Relaxed structures: Fm-3m Au(100) on Immm Rb2PtS2(011)

11 cells of Au(100) on 4 of Rb2PtS2(011), with [013] along [11-1]; the film is strained by −1.0% and −3.5% in the plane and +3.5% along its normal. The learned potential PET-MAD placed the film on the substrate, for up to three pairs of terminations. DFT then relaxed up to 6 Å on each side of the interface, with the rest of the substrate held and the rest of the film rigid, and the same atoms of each slab alone.

The interface (Au66Pt16Rb32S32), relaxed in r2SCAN+rVV10:
146
Lattice="1.8208 6.0955 0 -12.7452 6.0955 0 0 0 48" pbc="T T F"
Rb -0.003 1.667 6.871
Rb -9.106 7.762 6.871
Rb -5.465 7.762 6.871
Rb -1.823 7.762 6.871
S -9.109 4.385 7.377
S -5.467 4.385 7.377
S -1.826 4.385 7.377
S -10.929 10.48 7.377
Pt -10.931 5.28 8.609
Pt -7.289 5.28 8.609
Pt -3.648 5.28 8.609
Pt -0.006 5.28 8.609
S -0.006 0.124 9.816
S -9.11 6.22 9.816
S -5.468 6.22 9.816
S -1.827 6.22 9.816
Rb -5.466 2.886 10.435
Rb -1.824 2.886 10.435
Rb -10.928 8.981 10.435
Rb -7.287 8.981 10.435
Rb -10.924 5.963 12.637
Rb -7.283 5.963 12.637
Rb -3.642 5.963 12.637
Rb 0 5.963 12.637
S -3.641 2.629 13.209
S 0 2.629 13.209
S -9.104 8.724 13.209
S -5.462 8.725 13.209
Pt -5.462 3.538 14.435
Pt -1.821 3.538 14.435
Pt -10.924 9.634 14.435
Pt -7.283 9.634 14.435
S -7.283 4.448 15.661
S -3.642 4.448 15.661
S 0 4.448 15.661
S -9.104 10.543 15.661
Rb 0 1.114 16.233
Rb -9.104 7.21 16.233
Rb -5.462 7.21 16.233
Rb -1.821 7.21 16.233
Rb -5.462 4.194 18.47
Rb -1.821 4.194 18.47
Rb -10.924 10.289 18.47
Rb -7.283 10.289 18.47
S -10.925 6.955 19.042
S -7.283 6.955 19.042
S -3.641 6.955 19.042
S 0 6.955 19.042
Pt -3.641 1.769 20.268
Pt 0 1.769 20.268
Pt -9.104 7.865 20.268
Pt -5.462 7.865 20.268
S -5.462 2.679 21.494
S -1.821 2.679 21.494
S -10.924 8.774 21.494
S -7.283 8.774 21.494
Rb -10.924 5.44 22.066
Rb -7.283 5.44 22.066
Rb -3.641 5.441 22.066
Rb 0 5.441 22.066
Rb -3.644 2.43 24.305
Rb -0.004 2.395 24.292
Rb -9.094 8.492 24.285
Rb -5.459 8.514 24.298
S -9.113 5.225 24.832
S -5.478 5.238 24.822
S -1.799 5.242 24.813
S -10.906 11.308 24.835
Pt -7.282 6.047 26.135
Pt 0.007 6.039 26.132
Pt -3.634 6.063 26.097
Pt -10.925 6.025 26.156
S -9.114 6.833 27.449
S -5.465 6.872 27.384
S -1.811 6.855 27.388
S 0.022 0.692 27.477
Rb -10.984 9.54 27.608
Rb -7.331 9.542 27.611
Rb -5.436 3.498 27.675
Rb -1.802 3.524 27.682
Au -12.18 6.385 30.117
Au -9.265 6.911 30.088
Au -0.405 5.797 30.433
Au -6.415 7.453 30.427
Au 0.128 3.056 30.529
Au -3.179 5.23 30.526
Au -9.695 9.731 30.508
Au -2.695 2.455 30.605
Au -8.703 4.165 30.602
Au -5.947 4.703 30.623
Au -3.643 7.993 30.615
Au -10.882 7.98 32.421
Au 1.353 4.703 32.533
Au -10.446 5.316 32.496
Au -8.121 8.562 32.544
Au -0.933 1.322 32.555
Au -1.46 4.127 32.636
Au -7.646 5.865 32.592
Au -4.29 3.583 32.685
Au -4.804 6.363 32.674
Au -1.959 6.877 32.666
Au -5.315 9.125 32.667
Au -2.593 2.459 34.719
Au 0.227 3.007 34.668
Au -5.983 4.703 34.727
Au -3.127 5.235 34.739
Au -0.281 5.779 34.711
Au -12.053 6.349 34.68
Au -9.291 6.931 34.685
Au -6.483 7.482 34.726
Au -3.629 8.02 34.739
Au -9.757 9.685 34.651
Au -6.986 10.261 34.686
Au -0.983 1.367 36.821
Au -4.293 3.583 36.821
Au -1.479 4.138 36.821
Au 1.335 4.692 36.821
Au -10.417 5.246 36.821
Au -7.604 5.8 36.821
Au -4.79 6.354 36.821
Au -1.976 6.908 36.821
Au -10.914 8.016 36.821
Au -8.1 8.571 36.821
Au -5.286 9.125 36.821
Au -2.643 2.467 38.964
Au 0.171 3.021 38.964
Au -5.954 4.684 38.964
Au -3.14 5.238 38.964
Au -0.326 5.792 38.964
Au -12.078 6.346 38.964
Au -9.264 6.9 38.964
Au -6.45 7.455 38.964
Au -3.636 8.009 38.964
Au -9.761 9.671 38.964
Au -6.947 10.225 38.964
Au -0.987 1.361 41.096
Au -4.297 3.577 41.096
Au -1.483 4.132 41.096
Au 1.331 4.686 41.096
Au -10.421 5.24 41.096
Au -7.607 5.794 41.096
Au -4.794 6.348 41.096
Au -1.98 6.902 41.096
Au -10.918 8.011 41.096
Au -8.104 8.565 41.096
Au -5.29 9.119 41.096

The strained slab of Fm-3m Au(100) alone (Au66), relaxed in r2SCAN+rVV10:
66
Lattice="1.8208 6.0955 0 -12.7452 6.0955 0 0 0 24" pbc="T T F"
Au -2.63 2.485 6.723
Au 0.184 3.039 6.723
Au -5.937 4.701 6.723
Au -3.125 5.256 6.723
Au -0.312 5.81 6.722
Au -12.064 6.364 6.722
Au -9.25 6.917 6.722
Au -6.436 7.471 6.723
Au -3.623 8.026 6.723
Au -9.745 9.688 6.722
Au -6.93 10.242 6.722
Au -0.976 1.375 8.826
Au -4.287 3.591 8.827
Au -1.472 4.145 8.826
Au 1.341 4.699 8.825
Au -10.411 5.253 8.825
Au -7.597 5.807 8.825
Au -4.783 6.362 8.827
Au -1.969 6.916 8.827
Au -10.907 8.024 8.824
Au -8.094 8.578 8.825
Au -5.28 9.132 8.826
Au -2.634 2.48 10.94
Au 0.181 3.034 10.939
Au -5.945 4.697 10.94
Au -3.13 5.251 10.94
Au -0.316 5.805 10.94
Au -12.069 6.359 10.939
Au -9.256 6.914 10.939
Au -6.442 7.468 10.94
Au -3.628 8.022 10.94
Au -9.752 9.684 10.939
Au -6.938 10.239 10.94
Au -0.981 1.37 13.063
Au -4.292 3.586 13.063
Au -1.478 4.14 13.063
Au 1.336 4.694 13.063
Au -10.416 5.249 13.063
Au -7.602 5.803 13.063
Au -4.788 6.357 13.063
Au -1.974 6.911 13.063
Au -10.912 8.019 13.063
Au -8.099 8.573 13.063
Au -5.285 9.127 13.063
Au -2.642 2.47 15.206
Au 0.172 3.024 15.206
Au -5.952 4.687 15.206
Au -3.138 5.241 15.206
Au -0.324 5.795 15.206
Au -12.076 6.349 15.206
Au -9.262 6.903 15.206
Au -6.449 7.457 15.206
Au -3.635 8.011 15.206
Au -9.759 9.674 15.206
Au -6.945 10.228 15.206
Au -0.985 1.364 17.338
Au -4.295 3.58 17.338
Au -1.482 4.134 17.338
Au 1.332 4.689 17.338
Au -10.42 5.243 17.338
Au -7.606 5.797 17.338
Au -4.792 6.351 17.338
Au -1.978 6.905 17.338
Au -10.916 8.013 17.338
Au -8.103 8.568 17.338
Au -5.289 9.122 17.338
